Relaxed structures from a DFT study of an adlayer of PhEt on Ru(10-15)

They can include metastable forms and reference structures, such as a clean host or a free molecule. Learned potentials proposed many of the starting structures, and made any amorphous part.

A slab (C16H20Ru100), relaxed in rev-vdW-DF2 with the first 50 atoms held:
136
Lattice="14.2115 0 0 -6.4626 11.9131 0 0 0 27.5" pbc="T T F"
Ru 7.378 0.919 6
Ru 6.086 3.301 6
Ru 4.793 5.684 6
Ru 3.501 8.067 6
Ru 2.208 10.449 6
Ru 0.273 0.148 6.134
Ru -1.02 2.53 6.134
Ru -2.312 4.913 6.134
Ru -3.605 7.296 6.134
Ru -4.897 9.678 6.134
Ru 4.793 1.058 6.803
Ru 3.501 3.441 6.803
Ru 2.208 5.824 6.803
Ru 0.916 8.206 6.803
Ru -0.377 10.589 6.803
Ru 11.899 0.287 6.937
Ru 10.607 2.67 6.937
Ru 9.314 5.053 6.937
Ru 8.022 7.435 6.937
Ru 6.729 9.818 6.937
Ru 2.208 1.198 7.607
Ru 0.916 3.581 7.607
Ru -0.377 5.963 7.607
Ru -1.669 8.346 7.607
Ru -2.962 10.729 7.607
Ru 9.314 0.427 7.741
Ru 8.022 2.81 7.741
Ru 6.729 5.192 7.741
Ru 5.437 7.575 7.741
Ru 4.144 9.957 7.741
Ru -0.377 1.338 8.41
Ru -1.669 3.72 8.41
Ru -2.962 6.103 8.41
Ru -4.254 8.485 8.41
Ru -5.547 10.868 8.41
Ru 6.729 0.567 8.544
Ru 5.437 2.949 8.544
Ru 4.144 5.332 8.544
Ru 2.852 7.714 8.544
Ru 1.559 10.097 8.544
Ru 11.25 1.477 9.214
Ru 9.957 3.86 9.214
Ru 8.665 6.242 9.214
Ru 7.372 8.625 9.214
Ru 6.08 11.008 9.214
Ru 4.144 0.706 9.348
Ru 2.852 3.089 9.348
Ru 1.559 5.471 9.348
Ru 0.267 7.854 9.348
Ru -1.026 10.237 9.348
Ru 8.671 1.621 10.006
Ru 7.377 4.003 10.004
Ru 6.088 6.39 10.014
Ru 4.797 8.767 10.013
Ru 3.499 11.152 10.008
Ru 1.572 0.85 10.114
Ru 0.273 3.237 10.133
Ru -1.016 5.61 10.136
Ru -2.306 7.996 10.116
Ru -3.595 10.384 10.124
Ru 6.085 1.761 10.795
Ru 4.789 4.141 10.795
Ru 3.5 6.527 10.795
Ru 2.201 8.905 10.795
Ru 0.912 11.291 10.796
Ru 13.189 0.978 10.944
Ru 10.596 5.756 10.941
Ru 9.299 8.113 10.946
Ru 11.881 3.356 10.974
Ru 7.999 10.521 10.957
Ru 3.481 1.888 11.649
Ru 2.185 4.272 11.648
Ru 0.887 6.65 11.647
Ru -0.396 9.043 11.649
Ru -1.684 11.424 11.642
Ru 10.574 1.126 11.71
Ru 9.288 3.485 11.71
Ru 7.988 5.887 11.717
Ru 6.709 8.266 11.728
Ru 5.412 10.638 11.713
Ru 0.926 2.043 12.31
Ru -0.417 4.396 12.344
Ru -1.664 6.817 12.323
Ru -2.998 9.195 12.31
Ru -4.275 11.54 12.32
Ru 7.973 1.243 12.472
Ru 6.673 3.622 12.472
Ru 5.383 6.006 12.474
Ru 4.088 8.386 12.475
Ru 2.789 10.768 12.471
Ru 11.282 4.62 13.15
Ru 8.734 9.369 13.074
Ru 5.487 1.435 13.236
Ru 12.591 2.166 13.159
Ru 4.197 3.821 13.236
Ru 2.895 6.197 13.233
Ru 9.995 7.013 13.186
Ru 1.611 8.58 13.238
Ru 0.318 10.969 13.237
Ru 7.44 11.714 13.167
H 4.738 11.126 14.64
H 8.397 4.554 14.772
C 5.59 11.783 14.834
H 1.946 2.313 14.874
C 9.273 5.188 14.931
C 11.805 1.279 14.997
H 0.52 4.395 15.042
H -2.477 9.829 14.953
H 10.769 1.597 15.135
C 9.066 6.584 15.131
C -2.742 6.856 15.069
H -1.855 7.497 15.102
C 10.54 4.565 15.182
C -2.523 5.419 15.17
C 6.837 11.204 15.184
C 0.208 0.175 15.329
H 8.047 6.959 15.256
C -4.016 7.45 15.326
H -4.975 9.384 15.262
C 0.008 1.593 15.409
C 12.906 2.13 15.366
H 6.904 10.14 15.414
H -1.554 5.091 15.544
H 10.56 3.551 15.579
H -5.28 11.697 15.625
C 1.218 2.443 15.706
H -1.482 3.119 15.78
C 0.98 3.929 15.932
C -4.199 8.848 15.872
C -2.941 9.702 15.947
H 1.937 4.444 16.102
H -3.175 10.709 16.322
H 1.726 2.002 16.584
H -2.195 9.258 16.623
H 0.337 4.116 16.807
H -4.658 8.763 16.876

A slab (C16H20Ru100), relaxed in rev-vdW-DF2 with the first 50 atoms held:
136
Lattice="14.2115 0 0 -6.4626 11.9131 0 0 0 27.5" pbc="T T F"
Ru 7.378 0.919 6
Ru 6.086 3.301 6
Ru 4.793 5.684 6
Ru 3.501 8.067 6
Ru 2.208 10.449 6
Ru 0.273 0.148 6.134
Ru -1.02 2.53 6.134
Ru -2.312 4.913 6.134
Ru -3.605 7.296 6.134
Ru -4.897 9.678 6.134
Ru 4.793 1.058 6.803
Ru 3.501 3.441 6.803
Ru 2.208 5.824 6.803
Ru 0.916 8.206 6.803
Ru -0.377 10.589 6.803
Ru 11.899 0.287 6.937
Ru 10.607 2.67 6.937
Ru 9.314 5.053 6.937
Ru 8.022 7.435 6.937
Ru 6.729 9.818 6.937
Ru 2.208 1.198 7.607
Ru 0.916 3.581 7.607
Ru -0.377 5.963 7.607
Ru -1.669 8.346 7.607
Ru -2.962 10.729 7.607
Ru 9.314 0.427 7.741
Ru 8.022 2.81 7.741
Ru 6.729 5.192 7.741
Ru 5.437 7.575 7.741
Ru 4.144 9.957 7.741
Ru -0.377 1.338 8.41
Ru -1.669 3.72 8.41
Ru -2.962 6.103 8.41
Ru -4.254 8.485 8.41
Ru -5.547 10.868 8.41
Ru 6.729 0.567 8.544
Ru 5.437 2.949 8.544
Ru 4.144 5.332 8.544
Ru 2.852 7.714 8.544
Ru 1.559 10.097 8.544
Ru 11.25 1.477 9.214
Ru 9.957 3.86 9.214
Ru 8.665 6.242 9.214
Ru 7.372 8.625 9.214
Ru 6.08 11.008 9.214
Ru 4.144 0.706 9.348
Ru 2.852 3.089 9.348
Ru 1.559 5.471 9.348
Ru 0.267 7.854 9.348
Ru -1.026 10.237 9.348
Ru 8.671 1.622 10.007
Ru 7.377 4.003 10.004
Ru 6.087 6.39 10.013
Ru 4.797 8.768 10.012
Ru 3.499 11.152 10.008
Ru 1.572 0.85 10.114
Ru 0.273 3.237 10.133
Ru -1.016 5.61 10.136
Ru -2.306 7.996 10.117
Ru -3.595 10.383 10.125
Ru 6.085 1.761 10.795
Ru 4.789 4.141 10.795
Ru 3.5 6.527 10.795
Ru 2.201 8.905 10.795
Ru 0.912 11.291 10.796
Ru 13.189 0.979 10.945
Ru 10.598 5.753 10.94
Ru 9.3 8.115 10.945
Ru 11.881 3.356 10.976
Ru 7.999 10.522 10.957
Ru 3.482 1.888 11.649
Ru 2.186 4.272 11.647
Ru 0.887 6.65 11.647
Ru -0.397 9.043 11.649
Ru -1.685 11.423 11.642
Ru 10.575 1.126 11.711
Ru 9.289 3.486 11.711
Ru 7.986 5.888 11.716
Ru 6.709 8.266 11.729
Ru 5.412 10.637 11.713
Ru 0.926 2.043 12.31
Ru -0.415 4.397 12.344
Ru -1.666 6.817 12.323
Ru -2.998 9.195 12.311
Ru -4.274 11.54 12.32
Ru 7.972 1.242 12.472
Ru 6.672 3.622 12.472
Ru 5.384 6.006 12.474
Ru 4.088 8.386 12.474
Ru 2.788 10.768 12.471
Ru 8.733 9.368 13.074
Ru 5.486 1.435 13.236
Ru 12.594 2.167 13.159
Ru 4.197 3.822 13.236
Ru 11.287 4.62 13.157
Ru 2.895 6.197 13.232
Ru 9.988 7.007 13.172
Ru 1.611 8.579 13.238
Ru 0.316 10.967 13.237
Ru 7.439 11.712 13.167
H 4.731 11.142 14.643
H 8.445 4.465 14.796
C 5.587 11.793 14.838
H 1.96 2.296 14.862
C 9.299 5.131 14.944
C 11.814 1.29 15.003
H 0.544 4.383 15.044
H 10.781 1.614 15.145
C 9.048 6.524 15.107
C -2.764 6.875 15.073
H -1.905 7.554 15.121
C 10.585 4.558 15.203
C -2.502 5.446 15.173
H 8.018 6.872 15.21
C 6.831 11.204 15.183
C 0.21 0.164 15.327
C 10.149 7.426 15.303
H 9.057 9.282 15.312
C 0.022 1.583 15.406
C 12.924 2.131 15.365
H 6.887 10.138 15.41
H -1.521 5.142 15.537
H 10.641 3.549 15.609
H -3.4 9.449 15.556
H -5.28 11.677 15.621
C 1.238 2.427 15.698
H -1.451 3.124 15.775
C -4.267 8.823 15.822
C 1.005 3.913 15.931
H 1.965 4.424 16.097
H 1.749 1.981 16.572
H 0.366 4.1 16.808
C -4.521 8.856 17.334
H 8.805 8.26 17.6
H -4.682 9.887 17.683
H -3.658 8.441 17.876

A slab (C32H40Ru100), relaxed in rev-vdW-DF2 with the first 50 atoms held:
172
Lattice="14.2115 0 0 -6.4626 11.9131 0 0 0 27.5" pbc="T T F"
Ru 7.378 0.919 6
Ru 6.086 3.301 6
Ru 4.793 5.684 6
Ru 3.501 8.067 6
Ru 2.208 10.449 6
Ru 0.273 0.148 6.134
Ru -1.02 2.53 6.134
Ru -2.312 4.913 6.134
Ru -3.605 7.296 6.134
Ru -4.897 9.678 6.134
Ru 4.793 1.058 6.803
Ru 3.501 3.441 6.803
Ru 2.208 5.824 6.803
Ru 0.916 8.206 6.803
Ru -0.377 10.589 6.803
Ru 11.899 0.287 6.937
Ru 10.607 2.67 6.937
Ru 9.314 5.053 6.937
Ru 8.022 7.435 6.937
Ru 6.729 9.818 6.937
Ru 2.208 1.198 7.607
Ru 0.916 3.581 7.607
Ru -0.377 5.963 7.607
Ru -1.669 8.346 7.607
Ru -2.962 10.729 7.607
Ru 9.314 0.427 7.741
Ru 8.022 2.81 7.741
Ru 6.729 5.192 7.741
Ru 5.437 7.575 7.741
Ru 4.144 9.957 7.741
Ru -0.377 1.338 8.41
Ru -1.669 3.72 8.41
Ru -2.962 6.103 8.41
Ru -4.254 8.485 8.41
Ru -5.547 10.868 8.41
Ru 6.729 0.567 8.544
Ru 5.437 2.949 8.544
Ru 4.144 5.332 8.544
Ru 2.852 7.714 8.544
Ru 1.559 10.097 8.544
Ru 11.25 1.477 9.214
Ru 9.957 3.86 9.214
Ru 8.665 6.242 9.214
Ru 7.372 8.625 9.214
Ru 6.08 11.008 9.214
Ru 4.144 0.706 9.348
Ru 2.852 3.089 9.348
Ru 1.559 5.471 9.348
Ru 0.267 7.854 9.348
Ru -1.026 10.237 9.348
Ru 8.666 1.621 10.006
Ru 7.372 4.005 10.044
Ru 6.097 6.394 10.02
Ru 4.81 8.767 10.033
Ru 3.496 11.143 10.022
Ru 1.572 0.854 10.116
Ru 0.272 3.24 10.121
Ru -1.017 5.606 10.124
Ru -2.307 7.994 10.119
Ru -3.596 10.384 10.108
Ru 6.083 1.763 10.767
Ru 4.789 4.135 10.797
Ru 3.48 6.522 10.772
Ru 2.207 8.903 10.76
Ru 0.905 11.298 10.756
Ru 13.171 0.973 10.921
Ru 11.886 3.369 10.931
Ru 10.581 5.753 10.945
Ru 9.296 8.133 10.943
Ru 8.007 10.504 10.949
Ru 3.454 1.881 11.609
Ru 2.188 4.25 11.645
Ru 0.885 6.639 11.636
Ru -0.405 9.018 11.613
Ru -1.693 11.419 11.641
Ru 10.561 1.116 11.733
Ru 9.292 3.466 11.735
Ru 5.416 10.674 11.714
Ru 8.007 5.868 11.76
Ru 6.703 8.278 11.854
Ru 0.898 1.989 12.303
Ru -1.702 6.818 12.318
Ru -2.962 9.178 12.325
Ru -4.272 11.566 12.32
Ru 7.989 1.25 12.447
Ru -0.415 4.406 12.437
Ru 6.645 3.557 12.549
Ru 5.354 6.035 12.473
Ru 4.052 8.381 12.463
Ru 2.79 10.764 12.533
Ru 12.523 2.14 13.125
Ru 11.265 4.575 13.134
Ru 10.088 7.036 13.136
Ru 7.435 11.758 13.077
Ru 2.854 6.155 13.191
Ru 8.83 9.47 13.159
Ru 0.229 10.884 13.236
Ru 5.437 1.337 13.276
Ru 4.099 3.806 13.35
Ru 1.549 8.457 13.31
C 6.857 7.165 13.913
C 8.014 6.309 14.194
H 5.838 6.725 14.2
H 7.826 5.241 14.295
C 6.917 8.55 14.332
H 5.977 9.101 14.416
H 1.134 3.597 14.661
C 0.047 3.681 14.668
C -0.541 4.969 14.671
H 0.107 5.848 14.729
C 3.213 10.529 14.707
H 4.204 10.983 14.779
C 2.063 11.353 14.934
C -0.733 2.509 15.041
C 6.455 3.26 14.964
C -1.956 5.113 15.009
C 9.119 6.82 14.977
C 3.089 9.098 14.966
H 8.68 0.514 15.063
H 7.513 3.513 15.102
H 4.01 8.527 15.128
C 8.038 9.093 15.073
C 5.473 4.288 15.206
C 9.192 8.239 15.232
C 4.686 1.57 15.322
C 6.078 1.889 15.261
C 3.704 2.646 15.286
C 12.074 2.627 15.299
C 11.467 3.945 15.266
C 0.669 9.33 15.345
C 0.798 10.779 15.292
H -0.188 1.642 15.429
H 5.833 5.299 15.39
H -2.289 6.085 15.382
C 1.861 8.531 15.431
H -1.475 9.298 15.382
H 7.113 10.985 15.424
H 2.658 2.373 15.455
C 4.115 3.999 15.522
H -0.725 7.715 15.546
H 9.676 6.131 15.62
H -4.58 11.369 15.617
H 4.362 0.586 15.678
H 6.832 1.249 15.709
H 3.469 6.023 15.737
H 11.756 0.56 15.765
H 10.296 1.558 15.804
H 10.49 4.05 15.752
H 1.839 7.564 15.938
H -4.203 8.596 15.861
C -0.636 8.766 15.862
H 0.071 11.364 15.861
H 2.194 4.818 16.032
C 7.782 10.284 15.979
C 11.365 1.544 16.07
C 3.26 5.035 16.203
C -5.193 11.036 16.47
H 7.186 9.943 16.851
H 0.972 0.008 17.053
H -4.569 10.409 17.125
C -0.748 8.861 17.39
C 11.526 1.711 17.588
C 3.533 5.119 17.712
H -1.703 8.44 17.737
H -0.696 9.907 17.732
H 12.588 1.67 17.875
H 11.126 2.679 17.926
H 4.587 5.362 17.91
H 0.065 8.307 17.884
H 10.994 0.914 18.129
H 3.311 4.157 18.198
H 2.908 5.893 18.182

A slab (C32H40Ru100), relaxed in rev-vdW-DF2 with the first 50 atoms held:
172
Lattice="14.2115 0 0 -6.4626 11.9131 0 0 0 27.5" pbc="T T F"
Ru 7.378 0.919 6
Ru 6.086 3.301 6
Ru 4.793 5.684 6
Ru 3.501 8.067 6
Ru 2.208 10.449 6
Ru 0.273 0.148 6.134
Ru -1.02 2.53 6.134
Ru -2.312 4.913 6.134
Ru -3.605 7.296 6.134
Ru -4.897 9.678 6.134
Ru 4.793 1.058 6.803
Ru 3.501 3.441 6.803
Ru 2.208 5.824 6.803
Ru 0.916 8.206 6.803
Ru -0.377 10.589 6.803
Ru 11.899 0.287 6.937
Ru 10.607 2.67 6.937
Ru 9.314 5.053 6.937
Ru 8.022 7.435 6.937
Ru 6.729 9.818 6.937
Ru 2.208 1.198 7.607
Ru 0.916 3.581 7.607
Ru -0.377 5.963 7.607
Ru -1.669 8.346 7.607
Ru -2.962 10.729 7.607
Ru 9.314 0.427 7.741
Ru 8.022 2.81 7.741
Ru 6.729 5.192 7.741
Ru 5.437 7.575 7.741
Ru 4.144 9.957 7.741
Ru -0.377 1.338 8.41
Ru -1.669 3.72 8.41
Ru -2.962 6.103 8.41
Ru -4.254 8.485 8.41
Ru -5.547 10.868 8.41
Ru 6.729 0.567 8.544
Ru 5.437 2.949 8.544
Ru 4.144 5.332 8.544
Ru 2.852 7.714 8.544
Ru 1.559 10.097 8.544
Ru 11.25 1.477 9.214
Ru 9.957 3.86 9.214
Ru 8.665 6.242 9.214
Ru 7.372 8.625 9.214
Ru 6.08 11.008 9.214
Ru 4.144 0.706 9.348
Ru 2.852 3.089 9.348
Ru 1.559 5.471 9.348
Ru 0.267 7.854 9.348
Ru -1.026 10.237 9.348
Ru 8.67 1.617 10.028
Ru 7.376 4.003 10.004
Ru 6.083 6.381 10.005
Ru 4.79 8.764 10.003
Ru 3.5 11.154 10.006
Ru 1.57 0.853 10.126
Ru 0.28 3.24 10.129
Ru -1.021 5.617 10.119
Ru -2.309 8.001 10.126
Ru -3.604 10.388 10.14
Ru 6.092 1.76 10.773
Ru 4.792 4.131 10.771
Ru 3.504 6.536 10.766
Ru 2.215 8.906 10.782
Ru 0.909 11.29 10.779
Ru 13.183 0.972 10.927
Ru 11.88 3.37 10.921
Ru 10.586 5.734 10.905
Ru 9.296 8.135 10.921
Ru 8.016 10.523 10.926
Ru 3.468 1.887 11.65
Ru 2.164 4.273 11.623
Ru 0.892 6.649 11.63
Ru -0.414 9.036 11.642
Ru -1.722 11.424 11.626
Ru 10.59 1.119 11.71
Ru 9.279 3.505 11.74
Ru 8.012 5.887 11.725
Ru 6.711 8.259 11.697
Ru 5.409 10.636 11.734
Ru 0.853 2.055 12.317
Ru -0.411 4.376 12.328
Ru -2.995 9.169 12.323
Ru 6.702 3.627 12.447
Ru -1.708 6.776 12.371
Ru 2.832 10.757 12.45
Ru -4.291 11.561 12.416
Ru 5.435 6.028 12.527
Ru 4.097 8.437 12.486
Ru 8.004 1.235 12.556
Ru 12.564 2.185 13.061
Ru 11.301 4.524 13.139
Ru 9.928 6.925 13.104
Ru 8.69 9.349 13.116
Ru 4.102 3.815 13.233
Ru 1.548 8.58 13.195
Ru 7.36 11.761 13.152
Ru 5.413 1.475 13.286
Ru 2.794 6.235 13.283
Ru 0.26 10.864 13.282
C -1.28 6.684 14.534
C 5.622 6.8 14.595
H -0.288 7.141 14.596
H 6.52 7.421 14.595
C -4.402 11.485 14.715
H 10.601 0.866 14.752
C 8.056 1.697 14.775
H 2.248 2.272 14.813
H 8.792 2.505 14.832
C -1.391 5.25 14.758
C 5.746 5.396 14.8
C 4.334 7.445 14.803
C -2.425 7.504 14.768
H 3.832 11.046 14.771
C 8.517 0.362 14.924
H -0.452 4.694 14.891
H 6.756 4.995 14.929
H -2.252 8.58 14.87
H -3.377 11.832 14.893
C 1.005 0.524 15.019
H 4.338 8.533 14.969
C -4.673 10.071 15.005
C 6.665 2.02 15.079
C 9.972 0.094 15.228
C 4.605 4.583 15.181
C 10.431 5.489 15.225
C -3.686 6.934 15.159
C 8.201 9.617 15.22
C 7.128 10.59 15.153
C 1.111 11.22 15.234
C 13.899 0.064 15.314
H 0.577 2.622 15.289
C 11.607 4.658 15.253
C 3.321 5.262 15.303
C 3.216 6.701 15.325
H 6.108 10.252 15.344
C -0.293 11.518 15.347
C 5.733 0.985 15.386
C 1.41 1.915 15.444
H 6.475 3.029 15.434
H -3.843 9.482 15.387
H 12.277 2.635 15.464
H 9.502 5.059 15.61
H 1.822 8.308 15.592
H 13.166 0.755 15.736
H 9.809 7.532 15.724
H 8.008 8.654 15.702
H 1.512 10.316 15.696
H 4.768 3.712 15.825
H 2.501 4.703 15.765
H -0.956 10.761 15.776
H 4.806 1.231 15.915
C 11.647 3.367 16.024
H 10.636 2.932 16.063
C 2.156 7.394 16.14
H 1.269 6.745 16.221
C 10.212 0.044 16.746
C 1.829 1.917 16.924
H 4.816 11.797 16.966
H 2.663 1.221 17.101
H 9.9 0.986 17.224
H 2.152 2.921 17.241
H 3.183 11.141 17.217
C 12.212 3.532 17.441
H -0.973 3.928 17.411
C 2.649 7.799 17.534
H 3.516 8.474 17.465
H 0.994 1.609 17.57
H 12.233 2.569 17.973
H 11.597 4.233 18.024
H 2.96 6.913 18.109
H 1.858 8.314 18.099

A slab (C32H40Ru100), relaxed in rev-vdW-DF2 with the first 50 atoms held:
172
Lattice="14.2115 0 0 -6.4626 11.9131 0 0 0 27.5" pbc="T T F"
Ru 7.378 0.919 6
Ru 6.086 3.301 6
Ru 4.793 5.684 6
Ru 3.501 8.067 6
Ru 2.208 10.449 6
Ru 0.273 0.148 6.134
Ru -1.02 2.53 6.134
Ru -2.312 4.913 6.134
Ru -3.605 7.296 6.134
Ru -4.897 9.678 6.134
Ru 4.793 1.058 6.803
Ru 3.501 3.441 6.803
Ru 2.208 5.824 6.803
Ru 0.916 8.206 6.803
Ru -0.377 10.589 6.803
Ru 11.899 0.287 6.937
Ru 10.607 2.67 6.937
Ru 9.314 5.053 6.937
Ru 8.022 7.435 6.937
Ru 6.729 9.818 6.937
Ru 2.208 1.198 7.607
Ru 0.916 3.581 7.607
Ru -0.377 5.963 7.607
Ru -1.669 8.346 7.607
Ru -2.962 10.729 7.607
Ru 9.314 0.427 7.741
Ru 8.022 2.81 7.741
Ru 6.729 5.192 7.741
Ru 5.437 7.575 7.741
Ru 4.144 9.957 7.741
Ru -0.377 1.338 8.41
Ru -1.669 3.72 8.41
Ru -2.962 6.103 8.41
Ru -4.254 8.485 8.41
Ru -5.547 10.868 8.41
Ru 6.729 0.567 8.544
Ru 5.437 2.949 8.544
Ru 4.144 5.332 8.544
Ru 2.852 7.714 8.544
Ru 1.559 10.097 8.544
Ru 11.25 1.477 9.214
Ru 9.957 3.86 9.214
Ru 8.665 6.242 9.214
Ru 7.372 8.625 9.214
Ru 6.08 11.008 9.214
Ru 4.144 0.706 9.348
Ru 2.852 3.089 9.348
Ru 1.559 5.471 9.348
Ru 0.267 7.854 9.348
Ru -1.026 10.237 9.348
Ru 8.669 1.617 10.028
Ru 7.376 4.003 10.004
Ru 6.083 6.381 10.005
Ru 4.789 8.763 10.002
Ru 3.5 11.154 10.006
Ru 1.57 0.853 10.126
Ru 0.28 3.239 10.129
Ru -1.02 5.616 10.118
Ru -2.309 8.002 10.125
Ru -3.604 10.39 10.143
Ru 6.092 1.76 10.773
Ru 4.792 4.13 10.771
Ru 3.505 6.536 10.766
Ru 2.216 8.906 10.782
Ru 0.909 11.29 10.779
Ru 13.182 0.974 10.925
Ru 11.88 3.37 10.922
Ru 10.586 5.735 10.905
Ru 9.296 8.135 10.921
Ru 8.016 10.523 10.925
Ru 2.164 4.272 11.623
Ru 0.892 6.649 11.63
Ru -0.414 9.036 11.642
Ru -1.721 11.425 11.626
Ru 10.59 1.119 11.71
Ru 3.468 1.887 11.65
Ru 9.279 3.505 11.739
Ru 8.013 5.889 11.724
Ru 6.711 8.259 11.697
Ru 5.41 10.636 11.736
Ru 0.853 2.055 12.318
Ru -0.409 4.376 12.328
Ru -2.995 9.17 12.325
Ru 6.702 3.627 12.447
Ru -1.706 6.773 12.361
Ru 2.832 10.757 12.45
Ru -4.293 11.558 12.421
Ru 5.435 6.027 12.526
Ru 4.098 8.437 12.488
Ru 8.007 1.235 12.56
Ru 12.565 2.187 13.062
Ru 11.298 4.525 13.139
Ru 9.943 6.935 13.106
Ru 8.684 9.35 13.118
Ru 7.351 11.755 13.146
Ru 4.102 3.814 13.232
Ru 1.547 8.579 13.195
Ru 5.414 1.477 13.287
Ru 2.793 6.234 13.28
Ru 0.261 10.864 13.28
C -1.328 6.725 14.528
C 5.628 6.799 14.593
H -0.352 7.215 14.607
H 6.529 7.415 14.591
H 10.607 0.89 14.746
C -4.371 11.456 14.725
C 8.054 1.711 14.774
H 2.396 2.221 14.825
H 8.785 2.523 14.835
C -1.396 5.289 14.752
C 5.743 5.395 14.799
C -2.5 7.509 14.782
C 4.345 7.453 14.8
H 3.844 11.07 14.774
C 8.524 0.379 14.917
H -0.44 4.757 14.873
H 6.752 4.989 14.929
H -2.351 8.587 14.895
H -3.334 11.763 14.902
C 1.075 0.533 15.018
H 4.357 8.541 14.968
C -4.701 10.053 15.015
C 6.661 2.024 15.081
C 9.98 0.119 15.225
H 0.727 2.653 15.234
C 4.598 4.588 15.181
C 10.423 5.454 15.233
C -3.736 6.901 15.183
C 8.156 9.649 15.218
C 7.119 10.661 15.154
C 1.124 11.23 15.226
C 13.948 0.125 15.299
C 11.624 4.66 15.251
C 3.318 5.275 15.303
C 3.221 6.714 15.319
C -0.28 11.519 15.348
C 5.736 0.983 15.387
C 1.522 1.913 15.432
H 12.358 2.661 15.443
H 6.465 3.031 15.44
H -3.902 9.439 15.424
H 6.09 10.367 15.367
H 9.506 4.993 15.613
H 1.84 8.333 15.586
H 13.245 0.848 15.72
H 9.73 7.475 15.738
H 7.929 8.694 15.701
H 1.532 10.329 15.688
H 4.757 3.718 15.827
H 2.495 4.722 15.765
H -0.936 10.757 15.781
H 4.808 1.222 15.917
C 11.708 3.366 16.013
H 10.712 2.899 16.057
C 2.164 7.415 16.132
H 1.27 6.774 16.208
C 10.216 0.079 16.744
C 1.889 1.923 16.926
H 4.822 11.848 16.968
H 2.68 1.188 17.144
H 9.889 1.017 17.218
H 2.254 2.915 17.235
H 3.196 11.169 17.217
C 12.279 3.539 17.426
H -0.919 3.968 17.39
H 1.018 1.671 17.549
C 2.655 7.811 17.531
H 3.529 8.476 17.468
H 12.335 2.573 17.952
H 11.647 4.217 18.02
H 2.952 6.919 18.104
H 1.866 8.333 18.093
